Relaxed structures: La0.5Y0.5ScO3/K0.5Ag0.5NbO3 on SrTiO3(001)

Each layer is strained to the substrate's lattice, and an alloy is one ordered cell. In a superlattice, the layers' middles were held while the interfaces relaxed.

A superlattice of the two layers (Ag6K5La7Nb11O72Sc13Y6), relaxed in r2SCAN:
120
Lattice="5.524 0 0 0 5.524 0 0 0 48.6177" pbc="T T T"
Nb 5.505 0.02 0.054
O 4.549 3.829 0.171
O 0.205 0.186 1.953
Ag 0.022 2.696 1.976
K 2.816 5.417 1.997
O 2.49 2.669 2.057
O 4.295 4.023 3.766
O 4.021 1.252 3.949
Nb 2.733 2.668 3.957
O 1.554 4.333 4.026
Nb 0.016 5.427 4.052
O 1.215 1.543 4.269
K 2.744 0.016 6.01
Ag 5.46 2.739 6.013
O 2.951 2.861 6.021
O 5.403 5.347 5.995
O 1.241 1.521 7.79
Nb 0 0 7.999
O 4.002 1.24 7.999
Nb 2.762 2.762 7.999
O 1.522 4.284 7.999
O 4.283 4.003 8.207
O 0.103 0.171 9.998
Ag 0.02 2.742 9.998
O 2.591 2.659 9.998
K 2.79 5.496 9.998
O 4.283 4.003 11.789
Nb 0 0 11.998
O 4.002 1.24 11.998
Nb 2.762 2.762 11.998
O 1.522 4.284 11.998
O 1.241 1.521 12.207
K 2.734 0.028 13.998
Ag 5.504 2.782 13.998
O 2.933 2.865 13.998
O 5.421 5.353 13.998
O 1.209 1.539 15.753
Nb 0.074 0.022 15.983
O 3.969 1.23 16.01
Nb 2.843 2.76 15.998
O 1.483 4.273 15.989
O 4.243 4.028 16.21
O 0.136 0.193 17.992
Ag 0.091 2.742 17.954
O 2.517 2.655 17.986
K 2.795 5.498 17.964
O 4.399 3.895 19.613
Nb 5.518 0.073 20
O 3.915 1.11 19.983
Nb 2.844 2.861 19.979
O 1.654 4.359 20.142
O 1.269 1.476 20.306
O 3.131 2.839 21.896
O 5.202 5.25 21.9
La 2.711 0.213 22.13
Ag 5.493 2.859 22.25
O 1.2 1.568 23.569
O 1.839 4.532 23.857
Sc 2.742 2.757 24.098
Sc 0.049 5.442 24.086
O 3.906 1.084 24.35
O 4.447 3.827 24.7
O 0.499 0.271 26.114
O 2.109 2.843 26.12
La 2.84 5.29 26.084
Y 5.44 2.475 26.151
O 4.463 3.832 27.647
O 3.897 1.127 27.7
Sc 2.778 2.764 28.159
Sc 0.008 5.52 28.157
O 1.666 4.413 28.591
O 1.089 1.689 28.689
La 2.707 0.246 30.193
O 3.447 2.63 30.202
Y 0.108 3.038 30.186
O 5.009 5.24 30.199
O 1.08 1.686 31.69
O 1.651 4.41 31.786
Sc 0 0 32.235
Sc 2.762 2.762 32.235
O 3.873 1.114 32.684
O 4.444 3.838 32.78
O 0.519 0.286 34.283
Y 5.415 2.487 34.283
O 2.08 2.89 34.283
La 2.821 5.277 34.283
O 4.444 3.838 35.786
O 3.873 1.114 35.882
Sc 0 0 36.331
Sc 2.762 2.762 36.331
O 1.651 4.41 36.78
O 1.08 1.686 36.876
La 2.703 0.247 38.379
O 3.444 2.634 38.379
Y 0.109 3.037 38.379
O 5.005 5.238 38.379
O 1.08 1.687 39.875
O 1.65 4.413 39.98
Sc 5.519 0.006 40.416
Sc 2.762 2.763 40.415
O 3.872 1.12 40.872
O 4.44 3.843 40.966
O 0.506 0.298 42.461
Y 5.412 2.497 42.463
O 2.077 2.881 42.451
La 2.813 5.274 42.464
O 4.442 3.83 43.979
O 3.839 1.091 44.102
Sc 0.006 0.003 44.486
Sc 2.73 2.761 44.495
O 1.675 4.449 44.863
O 1.043 1.71 45.06
La 2.725 0.218 46.498
O 3.363 2.7 46.522
O 5.087 5.25 46.549
Y 0.04 3.024 46.593
O 1.132 1.534 48.047
O 1.558 4.346 48.135
O 3.906 1.012 48.591
Sc 2.802 2.774 48.612
